Relaxed point defects in La2Zn2SbAsO2 (Pmma)

Each is one defect in a periodic cell, named by the atoms that it adds and removes. Nearby atoms may have rearranged, and its site needn't be the most stable one. Unless it was free, the lattice is the bulk crystal's, which may come from another functional.

One interstitial As atom (As9La16O16Sb8Zn16, charge -1), loosely relaxed in r2SCAN:
65
Lattice="11.7619 0 0 0 -11.8101 0 5.8809 -5.9051 -9.3566" pbc="T T T"
O 8.834 -10.326 -9.285
O 17.618 -10.343 -9.323
O 5.885 -7.385 -9.306
O 8.848 -7.38 -9.327
La 10.342 -14.783 -8.3
La 16.104 -14.757 -8.289
La 7.303 -11.845 -8.197
La 13.222 -11.813 -8.212
La 16.159 -8.871 -8.168
La 7.398 -5.881 -8.182
La 13.233 -5.912 -8.228
La 10.303 -8.855 -8.148
Sb 10.296 -11.841 -6.36
Sb 4.411 -5.888 -6.372
As 13.245 -14.765 -6.305
Sb 4.286 -11.753 -6.266
As 7.356 -8.854 -6.296
As 13.24 -8.85 -6.287
Sb 10.413 -5.956 -6.269
As 8.323 -15.44 -6.214
As 6.373 -14.057 -6.203
Zn 8.821 -10.242 -4.764
Zn 5.883 -7.483 -4.761
Zn 8.992 -13.521 -4.68
Zn 11.787 -13.388 -4.718
Zn 14.622 -13.377 -4.667
Zn 5.902 -10.272 -4.715
Zn 11.736 -10.244 -4.735
Zn 14.635 -10.172 -4.681
Zn 2.976 -7.463 -4.722
Zn 11.831 -7.538 -4.683
Zn 8.812 -7.44 -4.703
Zn 11.865 -4.34 -4.676
Zn 14.695 -4.343 -4.716
Zn 5.737 -4.193 -4.71
Zn 5.562 -13.161 -4.172
Zn 9.148 -4.564 -4.192
As 4.462 -8.863 -3.126
As 10.248 -8.857 -3.132
Sb 7.477 -11.846 -3.039
Sb 13.196 -11.784 -3.04
Sb 7.229 -5.863 -3.048
Sb 13.282 -5.932 -3.031
As 4.197 -2.985 -2.94
As 10.513 -2.935 -2.944
La 7.353 -8.854 -1.278
La 4.407 -11.833 -1.217
La 10.323 -11.828 -1.163
La 1.463 -8.861 -1.233
La 4.389 -5.881 -1.152
La 10.294 -5.891 -1.214
La 7.355 -2.954 -1.191
La 1.478 -2.954 -1.118
O 5.909 -10.355 -0.082
O 2.957 -10.342 -0.111
O 8.792 -10.343 -0.079
O 8.789 -7.368 -0.09
O 11.737 -7.383 -0.105
O 0.019 -10.319 -0.024
O 2.916 -7.41 -0.032
O 5.91 -7.354 -0.048
O 5.881 -4.398 -0.001
O 8.82 -4.418 -0.019
O 5.886 -1.493 -0.02
O 8.823 -1.51 -0.007

One interstitial As atom (As9La16O16Sb8Zn16, charge -3), loosely relaxed in r2SCAN:
65
Lattice="11.7619 0 0 0 -11.8101 0 5.8809 -5.9051 -9.3566" pbc="T T T"
O 14.667 -16.197 -9.352
O 14.659 -10.313 -9.253
O 5.879 -7.346 -9.284
O 14.606 -7.316 -9.163
La 10.272 -14.687 -8.359
La 10.25 -8.95 -8.302
La 16.206 -14.698 -8.232
La 13.246 -11.863 -8.197
La 7.334 -11.794 -8.249
La 7.362 -5.901 -8.171
La 16.152 -8.83 -8.148
La 13.13 -5.819 -8.073
As 13.704 -14.57 -6.569
Sb 4.469 -11.727 -6.416
Sb 10.144 -6.568 -6.351
Sb 10.332 -11.943 -6.286
As 7.366 -8.96 -6.268
As 13.231 -8.948 -6.29
Sb 4.436 -5.878 -6.343
As 7.316 -14.642 -6.224
As 10.784 -4.19 -5.839
Zn 12.191 -13.481 -4.873
Zn 5.911 -7.47 -4.756
Zn 14.675 -7.46 -4.823
Zn 3.087 -13.27 -4.738
Zn 5.849 -13.3 -4.723
Zn 8.825 -10.352 -4.68
Zn 11.764 -10.317 -4.71
Zn 2.977 -10.247 -4.736
Zn 5.852 -10.215 -4.717
Zn 5.848 -4.253 -4.744
Zn 14.561 -4.203 -4.707
Zn 11.765 -7.66 -4.603
Zn 8.881 -13.323 -4.519
Zn 8.732 -7.637 -4.497
Zn 8.789 -4.077 -4.455
Zn 11.863 -3.789 -3.819
As 4.389 -8.776 -3.165
Sb 13.268 -11.76 -3.053
Sb 7.362 -5.856 -3.097
Sb 13.164 -5.939 -3.118
As 4.392 -2.938 -3.105
Sb 7.255 -11.766 -3.012
As 10.262 -9.028 -3.017
As 9.955 -2.762 -2.567
La 1.435 -8.855 -1.252
La 4.395 -5.883 -1.323
La 1.406 -2.871 -1.258
La 4.389 -11.818 -1.215
La 7.387 -8.854 -1.231
La 10.259 -5.795 -1.229
La 10.232 -11.799 -1.1
La 7.333 -2.901 -1.092
O 5.898 -7.352 -0.127
O 2.898 -7.341 -0.127
O 8.849 -7.348 -0.148
O 11.777 -7.336 -0.091
O 5.842 -4.477 -0.056
O 2.902 -4.44 -0.108
O 2.901 -1.482 -0.069
O 0.036 -10.31 -0.015
O 2.925 -10.324 -0.041
O 5.862 -10.322 -0.044
O 11.733 -4.383 -0.024
O 5.823 -1.449 -0.002

One interstitial As atom (As9La16O16Sb8Zn16, charge -2, atomic moments summing to 0.5 μB), loosely relaxed in r2SCAN:
65
Lattice="11.7619 0 0 0 -11.8101 0 5.8809 -5.9051 -9.3566" pbc="T T T"
O 5.928 -16.207 -9.314
O 14.696 -16.192 -9.317
O 14.704 -10.307 -9.337
O 5.909 -7.354 -9.28
O 14.653 -7.343 -9.212
La 10.306 -14.695 -8.358
La 10.28 -8.954 -8.337
La 16.193 -14.702 -8.16
La 7.341 -11.798 -8.237
La 13.26 -11.832 -8.22
La 16.176 -8.844 -8.16
La 7.399 -5.913 -8.148
La 13.182 -5.876 -8.132
As 13.537 -14.618 -6.488
Sb 10.324 -11.857 -6.355
Sb 4.437 -11.729 -6.397
Sb 10.315 -6.563 -6.392
As 7.338 -8.962 -6.267
As 13.244 -8.948 -6.286
Sb 4.442 -5.897 -6.336
As 7.211 -14.599 -6.204
As 10.406 -4.166 -5.734
Zn 12.037 -13.367 -4.87
Zn 14.692 -7.493 -4.8
Zn 14.622 -4.259 -4.757
Zn 3.03 -13.296 -4.742
Zn 5.778 -13.278 -4.663
Zn 8.813 -13.244 -4.653
Zn 8.822 -10.312 -4.681
Zn 11.768 -10.297 -4.698
Zn 14.73 -10.257 -4.729
Zn 5.83 -10.233 -4.686
Zn 5.896 -7.504 -4.734
Zn 5.821 -4.266 -4.694
Zn 8.777 -7.615 -4.585
Zn 11.826 -7.637 -4.562
Zn 8.563 -3.995 -4.309
Zn 11.91 -3.876 -3.975
As 4.376 -8.801 -3.129
Sb 7.361 -5.929 -3.073
Sb 13.217 -5.929 -3.093
As 4.356 -2.95 -3.09
Sb 7.286 -11.754 -3.007
Sb 13.257 -11.784 -3.047
As 10.284 -9.007 -3.023
As 10.068 -2.614 -2.741
La 4.412 -5.896 -1.312
La 4.406 -11.817 -1.222
La 1.438 -8.869 -1.215
La 7.412 -8.861 -1.211
La 10.29 -5.844 -1.232
La 1.429 -2.891 -1.244
La 7.381 -2.898 -1.157
La 10.282 -11.775 -1.092
O 2.908 -7.356 -0.103
O 5.928 -7.351 -0.114
O 8.866 -7.353 -0.099
O 11.768 -7.349 -0.062
O 5.882 -4.463 -0.097
O 2.917 -4.447 -0.107
O 2.921 -1.485 -0.066
O 5.869 -1.475 -0.058
O 2.942 -10.339 -0.028
O 5.887 -10.336 -0.042
O 11.747 -4.396 -0.04

One interstitial Sb atom (As8La16O16Sb9Zn16, charge +1), loosely relaxed in r2SCAN:
65
Lattice="11.7619 0 0 0 -11.8101 0 5.8809 -5.9051 -9.3566" pbc="T T T"
O 11.708 -16.263 -9.317
O 14.672 -16.278 -9.347
La 7.266 -11.782 -8.491
La 16.147 -14.804 -8.255
La 10.253 -8.922 -8.264
La 7.326 -6.019 -8.301
La 10.225 -14.792 -8.213
La 13.224 -11.848 -8.245
La 16.141 -8.915 -8.229
La 13.202 -5.956 -8.193
As 13.268 -14.831 -6.365
Sb 4.444 -11.905 -6.388
Sb 10.291 -6.021 -6.419
Sb 7.154 -15.32 -6.294
Sb 10.518 -11.78 -6.34
As 7.377 -8.952 -6.332
As 13.161 -9.018 -6.267
Sb 4.448 -5.95 -6.301
As 8.147 -12.932 -6.028
Zn 11.796 -4.433 -4.892
Zn 14.633 -13.387 -4.789
Zn 5.878 -10.299 -4.794
Zn 8.758 -7.476 -4.78
Zn 11.846 -13.483 -4.731
Zn 14.717 -10.356 -4.729
Zn 5.906 -7.58 -4.721
Zn 14.671 -7.578 -4.722
Zn 11.74 -7.518 -4.737
Zn 14.657 -4.369 -4.721
Zn 8.802 -10.206 -4.631
Zn 8.926 -4.584 -4.586
Zn 5.692 -13.35 -4.48
Zn 11.716 -10.17 -4.473
Zn 5.606 -4.441 -4.31
Zn 9.005 -13.283 -3.921
As 4.405 -8.941 -3.166
Sb 13.198 -11.848 -3.051
As 10.189 -8.783 -3.08
Sb 13.197 -5.949 -3.108
As 10.406 -3.131 -3.111
Sb 7.285 -6.004 -2.997
As 4.211 -2.915 -3.016
Sb 7.251 -11.721 -2.892
La 1.444 -8.921 -1.274
La 4.394 -5.968 -1.253
La 10.214 -5.958 -1.28
La 1.427 -2.961 -1.307
La 4.383 -11.824 -1.183
La 10.249 -11.826 -1.177
La 7.29 -8.89 -1.157
La 7.307 -2.987 -1.195
O 2.905 -10.361 -0.056
O 11.724 -10.383 -0.101
O 2.921 -7.453 -0.124
O 11.707 -7.452 -0.15
O 5.853 -4.468 -0.086
O 2.93 -4.433 -0.14
O 11.656 -4.409 -0.148
O 2.91 -1.548 -0.077
O 11.706 -1.541 -0.058
O 5.829 -7.428 0
O 8.788 -7.422 -0.035
O 8.783 -4.452 -0.047
O 5.86 -1.529 -0.022
O 8.788 -1.536 -0.012

One interstitial Sb atom (As8La16O16Sb9Zn16, charge +3), loosely relaxed in r2SCAN:
65
Lattice="11.7619 0 0 0 -11.8101 0 5.8809 -5.9051 -9.3566" pbc="T T T"
O 5.916 -13.308 -9.298
O 14.644 -13.314 -9.303
O 5.916 -10.246 -9.272
O 14.642 -10.238 -9.266
La 10.278 -14.709 -8.263
La 10.288 -8.847 -8.251
La 7.308 -5.872 -8.255
La 13.247 -5.881 -8.254
La 16.166 -14.8 -8.165
La 7.402 -11.784 -8.172
La 13.158 -11.783 -8.158
La 16.164 -8.754 -8.152
Sb 10.245 -5.848 -6.509
As 7.206 -14.607 -6.415
As 13.361 -14.597 -6.439
Sb 4.395 -11.784 -6.394
Sb 10.271 -11.821 -6.437
As 7.229 -8.947 -6.44
As 13.304 -8.904 -6.436
Sb 4.409 -5.876 -6.382
Zn 8.555 -7.665 -4.954
Zn 8.555 -4.123 -4.953
Zn 12.001 -4.101 -5.008
Zn 11.827 -10.386 -4.876
Zn 8.763 -13.313 -4.797
Zn 11.802 -13.294 -4.771
Zn 8.762 -10.315 -4.831
Zn 3.075 -7.542 -4.792
Zn 5.82 -4.247 -4.785
Zn 14.768 -4.216 -4.799
Zn 2.993 -13.303 -4.687
Zn 5.825 -13.309 -4.688
Zn 2.971 -10.271 -4.723
Zn 5.857 -10.278 -4.725
Zn 5.835 -7.52 -4.746
Zn 12.211 -7.861 -4.63
Sb 10.372 -5.968 -3.751
As 10.308 -8.868 -3.314
As 10.306 -3.012 -3.332
Sb 7.341 -5.875 -3.191
Sb 13.325 -5.873 -3.185
Sb 7.394 -11.792 -3.073
Sb 13.21 -11.791 -3.066
As 4.437 -8.876 -3.132
As 4.412 -2.942 -3.112
La 4.412 -11.783 -1.24
La 10.286 -11.786 -1.227
La 1.471 -8.83 -1.181
La 7.342 -8.831 -1.188
La 4.422 -5.873 -1.226
La 1.467 -2.922 -1.183
La 7.35 -2.925 -1.197
La 10.274 -5.853 -0.778
O 8.825 -10.306 -0.064
O 11.744 -10.306 -0.069
O 2.941 -7.353 -0.074
O 5.872 -7.351 -0.068
O 2.947 -4.396 -0.062
O 5.872 -4.401 -0.064
O 5.877 -1.454 -0.05
O 8.823 -1.45 -0.064
O 11.747 -1.446 -0.062
O 2.941 -10.304 -0.032
O 5.868 -10.308 -0.034
O 2.938 -1.452 -0.031

One interstitial Sb atom (As8La16O16Sb9Zn16, charge -1), relaxed in r2SCAN:
65
Lattice="11.7619 0 0 0 -11.8101 0 5.8809 -5.9051 -9.3566" pbc="T T T"
La 10.308 -14.823 -8.27
La 16.149 -14.799 -8.301
La 7.331 -11.839 -8.331
La 7.366 -5.982 -8.26
La 13.221 -11.846 -8.239
La 10.307 -8.901 -8.187
La 16.161 -8.907 -8.243
La 13.229 -5.973 -8.211
Sb 10.266 -11.878 -6.368
Sb 4.423 -5.928 -6.405
As 13.228 -14.782 -6.348
As 6.059 -13.482 -6.283
As 7.324 -8.893 -6.314
As 13.226 -8.881 -6.277
Sb 10.316 -5.952 -6.299
Sb 7.869 -15.357 -6.159
Sb 4.083 -11.54 -6.241
Zn 11.776 -13.406 -4.751
Zn 8.769 -10.299 -4.782
Zn 11.729 -10.286 -4.751
Zn 5.885 -7.484 -4.761
Zn 11.77 -7.543 -4.759
Zn 14.722 -7.454 -4.762
Zn 14.69 -4.36 -4.81
Zn 14.608 -13.374 -4.745
Zn 5.826 -10.235 -4.696
Zn 8.806 -7.532 -4.724
Zn 11.851 -4.365 -4.734
Zn 8.966 -13.489 -4.576
Zn 5.849 -4.44 -4.624
Zn 14.555 -10.087 -4.48
Zn 9.18 -4.631 -4.2
Zn 5.507 -13.154 -4.088
As 10.255 -8.935 -3.162
As 4.457 -8.799 -3.072
Sb 13.26 -5.947 -3.089
As 4.28 -3.105 -3.053
Sb 13.177 -11.856 -3.025
Sb 7.42 -11.828 -3.025
Sb 7.321 -6.042 -2.966
As 10.51 -2.957 -2.978
La 1.474 -8.911 -1.271
La 10.286 -5.951 -1.257
La 4.417 -11.856 -1.211
La 10.301 -11.863 -1.213
La 7.346 -8.911 -1.23
La 4.414 -5.945 -1.211
La 1.496 -2.998 -1.231
La 7.348 -3 -1.242
O 11.746 -7.436 -0.174
O 2.957 -10.384 -0.119
O 8.79 -10.408 -0.064
O 11.771 -10.373 -0.075
O 2.94 -7.451 -0.078
O 8.809 -7.423 -0.065
O 8.812 -4.453 -0.087
O 11.74 -4.455 -0.071
O 5.885 -10.401 -0.036
O 5.888 -7.42 -0.023
O 2.991 -4.425 -0.017
O 5.886 -4.444 -0.036
O 2.972 -1.534 -0.034
O 5.888 -1.536 -0.03
O 8.805 -1.548 -0.045
O 11.776 -1.536 -0.029

One interstitial Sb atom (As8La16O16Sb9Zn16, charge -3), loosely relaxed in r2SCAN:
65
Lattice="11.7619 0 0 0 -11.8101 0 5.8809 -5.9051 -9.3566" pbc="T T T"
O 11.787 -10.355 -9.284
O 8.873 -10.34 -9.315
O 11.786 -7.381 -9.336
O 14.769 -7.393 -9.282
La 10.406 -14.819 -8.385
La 16.232 -14.756 -8.26
La 7.45 -5.981 -8.326
La 7.354 -11.872 -8.247
La 13.302 -11.85 -8.162
La 16.251 -8.913 -8.17
La 13.26 -5.896 -8.168
La 10.313 -8.858 -8.14
Sb 10.333 -11.864 -6.381
Sb 4.478 -5.907 -6.397
Sb 8.178 -15.448 -6.31
As 13.297 -14.784 -6.309
As 7.406 -8.863 -6.321
As 13.309 -8.862 -6.279
Sb 10.378 -5.94 -6.342
Sb 4.268 -11.637 -6.227
As 6.183 -13.662 -6.145
Zn 11.807 -10.26 -4.75
Zn 8.883 -10.222 -4.779
Zn 5.949 -7.485 -4.763
Zn 11.833 -7.502 -4.791
Zn 5.912 -4.337 -4.814
Zn 3.053 -13.399 -4.671
Zn 11.847 -13.411 -4.744
Zn 5.921 -10.247 -4.687
Zn 3.015 -7.442 -4.721
Zn 8.875 -7.4 -4.718
Zn 2.987 -4.341 -4.745
Zn 11.716 -4.341 -4.719
Zn 8.976 -13.293 -4.581
Zn 2.91 -10.137 -4.556
Zn 6.426 -13.886 -3.777
Zn 8.314 -3.771 -3.766
As 10.35 -8.881 -3.178
Sb 13.234 -11.831 -3.054
As 4.489 -8.775 -3.094
Sb 13.28 -5.917 -3.102
Sb 7.472 -11.64 -2.969
Sb 7.354 -6.045 -2.979
As 4.271 -3.041 -2.971
As 10.52 -2.915 -2.976
La 4.492 -11.887 -1.304
La 1.518 -8.879 -1.296
La 10.327 -5.896 -1.274
La 10.343 -11.841 -1.174
La 7.455 -8.863 -1.228
La 4.465 -5.88 -1.185
La 1.531 -3.005 -1.216
La 7.397 -2.967 -1.021
O 3.039 -10.381 -0.226
O 5.974 -10.386 -0.103
O 0.074 -10.337 -0.075
O 2.979 -7.428 -0.096
O 8.889 -7.385 -0.05
O 11.799 -7.401 -0.147
O 3.024 -1.541 -0.078
O 8.873 -10.346 -0.01
O 5.983 -7.371 -0.024
O 0.031 -4.463 -0.037
O 8.903 -4.467 0
O 0.053 -1.54 -0.016

One interstitial Sb atom (As8La16O16Sb9Zn16, charge -2, atomic moments summing to 0.5 μB), relaxed in r2SCAN:
65
Lattice="11.7619 0 0 0 -11.8101 0 5.8809 -5.9051 -9.3566" pbc="T T T"
O 8.883 -10.333 -9.299
O 11.799 -10.343 -9.298
O 11.803 -7.396 -9.347
O 14.759 -7.411 -9.313
La 10.412 -14.822 -8.35
La 16.205 -14.782 -8.285
La 7.446 -5.967 -8.278
La 7.36 -11.871 -8.244
La 13.298 -11.853 -8.193
La 16.243 -8.902 -8.182
La 13.261 -5.916 -8.176
La 10.333 -8.853 -8.134
Sb 10.356 -11.85 -6.381
Sb 4.481 -5.908 -6.402
Sb 8.077 -15.332 -6.322
As 13.308 -14.781 -6.311
As 7.408 -8.864 -6.31
As 13.311 -8.861 -6.272
Sb 10.349 -5.889 -6.315
As 6.039 -13.586 -6.15
Sb 4.2 -11.556 -6.215
Zn 11.884 -13.389 -4.767
Zn 8.887 -10.227 -4.78
Zn 5.944 -7.487 -4.77
Zn 11.825 -7.487 -4.805
Zn 5.927 -4.397 -4.771
Zn 2.993 -4.349 -4.751
Zn 3.053 -13.394 -4.685
Zn 11.81 -10.253 -4.738
Zn 5.921 -10.244 -4.684
Zn 3.018 -7.433 -4.725
Zn 8.871 -7.402 -4.724
Zn 11.757 -4.333 -4.708
Zn 9.039 -13.329 -4.59
Zn 2.882 -10.097 -4.491
Zn 8.558 -3.969 -3.864
Zn 6.304 -13.825 -3.846
As 10.336 -8.874 -3.17
As 4.511 -8.764 -3.075
Sb 13.285 -5.916 -3.09
Sb 13.232 -11.845 -3.032
Sb 7.488 -11.715 -2.998
Sb 7.328 -6.036 -2.959
As 4.289 -3.067 -2.972
As 10.549 -2.885 -2.962
La 4.485 -11.88 -1.282
La 1.53 -8.884 -1.273
La 10.34 -5.911 -1.261
La 10.353 -11.854 -1.185
La 7.435 -8.875 -1.249
La 4.452 -5.887 -1.172
La 1.545 -3.011 -1.192
La 7.399 -2.977 -1.077
O 3.038 -10.384 -0.186
O 5.97 -10.388 -0.102
O 0.071 -10.349 -0.071
O 2.987 -7.431 -0.077
O 8.879 -7.398 -0.073
O 11.801 -7.41 -0.134
O 8.853 -10.365 -0.049
O 5.973 -7.388 -0.029
O 0.034 -4.461 -0.031
O 8.895 -4.458 -0.025
O 0.074 -1.531 -0.004
O 3.025 -1.528 -0.049

One interstitial La atom (As8La17O16Sb8Zn16, charge +3), loosely relaxed in r2SCAN:
65
Lattice="11.7619 0 0 0 -11.8101 0 5.8809 -5.9051 -9.3566" pbc="T T T"
La 7.323 -5.926 -8.995
La 16.155 -8.84 -8.253
La 10.263 -14.758 -8.234
La 16.157 -14.76 -8.238
La 7.332 -11.795 -8.167
La 13.214 -11.789 -8.196
La 10.259 -8.83 -8.247
La 13.209 -5.891 -8.173
Sb 4.424 -11.802 -6.377
Sb 10.269 -11.798 -6.389
As 13.23 -14.696 -6.311
As 13.216 -8.914 -6.32
Sb 4.283 -5.903 -6.252
Sb 10.385 -5.904 -6.25
As 7.353 -8.79 -6.119
As 7.341 -14.721 -6.043
La 7.323 -5.816 -6.048
Zn 11.787 -13.294 -4.725
Zn 14.664 -13.291 -4.737
Zn 5.812 -10.268 -4.689
Zn 8.869 -10.297 -4.674
Zn 11.756 -10.28 -4.745
Zn 14.673 -10.304 -4.733
Zn 11.828 -7.588 -4.674
Zn 14.59 -7.586 -4.686
Zn 11.811 -4.209 -4.707
Zn 14.602 -4.22 -4.656
Zn 5.803 -13.259 -4.586
Zn 8.873 -13.237 -4.634
Zn 5.622 -7.62 -4.456
Zn 9.051 -7.625 -4.511
Zn 5.578 -4.131 -4.473
Zn 9.054 -4.13 -4.42
Sb 7.319 -5.87 -3.054
Sb 13.206 -5.893 -3.101
Sb 13.215 -11.775 -3.049
Sb 7.329 -11.744 -3.029
As 4.282 -8.942 -3.024
As 10.357 -8.929 -3.029
As 4.277 -2.825 -3.01
As 10.392 -2.812 -3.015
La 4.519 -11.778 -1.306
La 10.135 -11.783 -1.306
La 1.449 -8.706 -1.296
La 1.447 -3.089 -1.329
La 7.326 -8.832 -1.168
La 4.38 -5.888 -1.164
La 10.285 -5.892 -1.172
La 7.325 -2.922 -1.178
O 2.983 -10.242 -0.196
O 11.67 -10.243 -0.212
O 2.987 -1.554 -0.246
O 11.669 -1.553 -0.246
O 5.869 -10.313 0.001
O 8.787 -10.311 -0.002
O 2.906 -7.359 0.001
O 5.854 -7.371 -0.008
O 8.809 -7.378 -0.018
O 11.752 -7.358 -0.001
O 2.907 -4.426 -0.005
O 5.849 -4.395 -0.017
O 8.811 -4.396 -0.025
O 11.751 -4.43 -0.013
O 5.872 -1.452 -0.012
O 8.781 -1.46 -0.015

One interstitial La atom (As8La17O16Sb8Zn16, charge +1), loosely relaxed in r2SCAN:
65
Lattice="11.7619 0 0 0 -11.8101 0 5.8809 -5.9051 -9.3566" pbc="T T T"
O 5.877 -16.225 -9.297
O 14.722 -16.216 -9.279
O 5.906 -13.291 -9.273
O 8.84 -13.262 -9.303
O 11.757 -13.257 -9.285
O 14.689 -13.293 -9.268
O 5.9 -10.295 -9.286
O 8.837 -10.321 -9.307
O 11.751 -10.326 -9.3
O 14.692 -10.289 -9.271
O 5.879 -7.366 -9.301
O 14.72 -7.364 -9.297
O 8.78 -16.155 -9.119
O 11.821 -16.156 -9.112
O 8.776 -7.43 -9.15
O 11.822 -7.425 -9.119
La 16.186 -14.762 -8.11
La 7.372 -11.796 -8.127
La 13.213 -11.787 -8.116
La 16.176 -8.832 -8.118
La 10.292 -14.629 -7.992
La 10.288 -8.956 -8.006
La 7.252 -5.897 -8.007
La 13.343 -5.892 -7.992
As 7.493 -14.892 -6.282
As 13.078 -14.906 -6.272
Sb 4.421 -11.792 -6.341
As 7.514 -8.688 -6.272
As 13.083 -8.7 -6.286
Sb 10.282 -5.899 -6.279
Sb 10.281 -11.799 -6.17
Sb 4.418 -5.903 -6.25
Zn 6.148 -13.567 -4.861
Zn 14.456 -13.573 -4.879
Zn 6.122 -10.028 -4.888
Zn 14.435 -10.028 -4.873
Zn 8.896 -13.506 -4.572
Zn 11.68 -13.503 -4.583
Zn 8.897 -10.093 -4.582
Zn 11.669 -10.079 -4.6
Zn 5.976 -7.368 -4.617
Zn 11.726 -7.369 -4.579
Zn 14.609 -7.374 -4.619
Zn 5.981 -4.425 -4.626
Zn 8.858 -4.411 -4.578
Zn 11.709 -4.415 -4.551
Zn 14.618 -4.429 -4.617
Zn 8.867 -7.375 -4.533
La 4.399 -11.809 -3.469
As 4.407 -8.804 -3.24
As 4.428 -2.997 -3.246
Sb 7.46 -11.791 -3.081
Sb 13.099 -11.781 -3.1
As 10.304 -8.747 -2.964
As 10.284 -3.039 -2.965
Sb 7.379 -5.885 -2.894
Sb 13.207 -5.896 -2.898
La 4.419 -5.888 -1.15
La 10.296 -11.788 -1.137
La 1.486 -8.855 -1.081
La 7.357 -8.847 -1.066
La 10.299 -5.885 -1.085
La 1.485 -2.92 -1.092
La 7.349 -2.919 -1.08
La 4.43 -11.782 -0.489

One interstitial La atom (As8La17O16Sb8Zn16, charge +2, atomic moments summing to 0.6 μB), loosely relaxed in r2SCAN:
65
Lattice="11.7619 0 0 0 -11.8101 0 5.8809 -5.9051 -9.3566" pbc="T T T"
O 5.876 -16.226 -9.296
O 14.723 -16.218 -9.281
O 5.9 -13.288 -9.282
O 8.838 -13.26 -9.302
O 11.755 -13.255 -9.288
O 14.693 -13.29 -9.275
O 5.894 -10.301 -9.292
O 8.837 -10.322 -9.307
O 11.751 -10.326 -9.3
O 14.695 -10.296 -9.282
O 5.877 -7.367 -9.302
O 14.719 -7.366 -9.298
O 8.772 -16.145 -9.096
O 11.829 -16.147 -9.084
O 8.769 -7.436 -9.129
O 11.83 -7.435 -9.098
La 16.185 -14.758 -8.119
La 7.367 -11.794 -8.135
La 13.217 -11.788 -8.126
La 16.176 -8.837 -8.128
La 10.292 -14.617 -7.985
La 10.289 -8.964 -8.002
La 7.242 -5.897 -8.001
La 13.355 -5.894 -7.986
As 7.48 -14.871 -6.294
As 13.091 -14.893 -6.289
Sb 4.418 -11.794 -6.307
As 7.5 -8.706 -6.286
As 13.104 -8.718 -6.29
Sb 4.419 -5.906 -6.263
Sb 10.281 -5.902 -6.273
Sb 10.282 -11.793 -6.186
Zn 14.451 -13.566 -4.885
Zn 6.127 -10.037 -4.883
Zn 6.159 -13.558 -4.841
Zn 14.433 -10.035 -4.846
Zn 5.973 -4.419 -4.662
Zn 8.904 -13.492 -4.604
Zn 11.678 -13.496 -4.607
Zn 8.899 -10.094 -4.598
Zn 11.666 -10.084 -4.624
Zn 5.969 -7.374 -4.631
Zn 11.733 -7.382 -4.574
Zn 14.622 -7.374 -4.641
Zn 8.849 -4.399 -4.577
Zn 11.716 -4.405 -4.568
Zn 14.629 -4.426 -4.635
Zn 8.859 -7.382 -4.543
La 4.4 -11.815 -3.383
As 4.431 -2.967 -3.255
As 4.409 -8.839 -3.24
Sb 7.462 -11.791 -3.07
Sb 13.096 -11.783 -3.092
As 10.302 -8.763 -2.971
As 10.287 -3.019 -2.979
Sb 7.357 -5.884 -2.907
Sb 13.225 -5.893 -2.91
La 10.295 -11.789 -1.133
La 1.487 -8.857 -1.07
La 7.353 -8.849 -1.056
La 4.416 -5.888 -1.145
La 10.297 -5.888 -1.1
La 1.484 -2.921 -1.08
La 7.346 -2.919 -1.071
La 4.43 -11.779 -0.419

One interstitial Zn atom (As8La16O16Sb8Zn17, charge +2), loosely relaxed in r2SCAN:
65
Lattice="11.7619 0 0 0 -11.8101 0 5.8809 -5.9051 -9.3566" pbc="T T T"
O 8.813 -13.315 -9.339
O 11.822 -13.31 -9.324
O 8.824 -10.258 -9.29
O 11.813 -10.26 -9.289
La 16.194 -14.716 -8.296
La 16.2 -8.86 -8.255
La 7.398 -5.892 -8.253
La 10.312 -14.8 -8.186
La 7.335 -11.786 -8.187
La 13.291 -11.784 -8.181
La 13.229 -5.892 -8.25
La 10.313 -8.783 -8.139
Sb 4.427 -5.872 -6.517
As 7.525 -14.624 -6.428
As 13.125 -14.638 -6.437
Sb 4.432 -11.828 -6.407
Sb 10.314 -11.76 -6.358
As 7.344 -8.857 -6.324
As 13.255 -8.85 -6.332
Sb 10.307 -5.912 -6.271
Zn 6.093 -4.153 -5.094
Zn 14.531 -4.165 -5.053
Zn 5.996 -13.312 -4.773
Zn 14.663 -13.328 -4.792
Zn 5.874 -7.642 -4.766
Zn 14.77 -7.641 -4.816
Zn 11.819 -4.291 -4.764
Zn 8.934 -13.358 -4.685
Zn 11.729 -13.347 -4.685
Zn 5.93 -10.338 -4.742
Zn 14.697 -10.33 -4.733
Zn 8.848 -10.213 -4.704
Zn 11.789 -10.206 -4.727
Zn 8.773 -7.484 -4.691
Zn 11.856 -7.465 -4.652
Zn 8.82 -4.29 -4.711
Zn 4.454 -5.554 -3.856
As 4.459 -2.971 -3.331
As 4.433 -8.972 -3.172
Sb 7.424 -11.827 -3.058
Sb 13.233 -11.826 -3.065
As 10.321 -8.793 -3.119
Sb 7.164 -5.85 -3.117
Sb 13.505 -5.857 -3.117
As 10.352 -3.04 -3.119
La 10.319 -5.885 -1.251
La 4.442 -11.796 -1.242
La 10.32 -11.795 -1.218
La 1.516 -8.842 -1.219
La 7.365 -8.845 -1.214
La 1.503 -2.939 -1.191
La 7.373 -2.93 -1.19
La 4.438 -5.888 -0.873
O 0.036 -10.307 -0.058
O 2.98 -10.325 -0.061
O 5.894 -10.327 -0.059
O 8.837 -10.304 -0.05
O 8.841 -7.35 -0.095
O 11.791 -7.353 -0.093
O 8.853 -4.416 -0.069
O 11.784 -4.419 -0.074
O 2.982 -1.467 -0.053
O 0.035 -1.469 -0.049
O 5.889 -1.466 -0.042
O 8.839 -1.474 -0.041
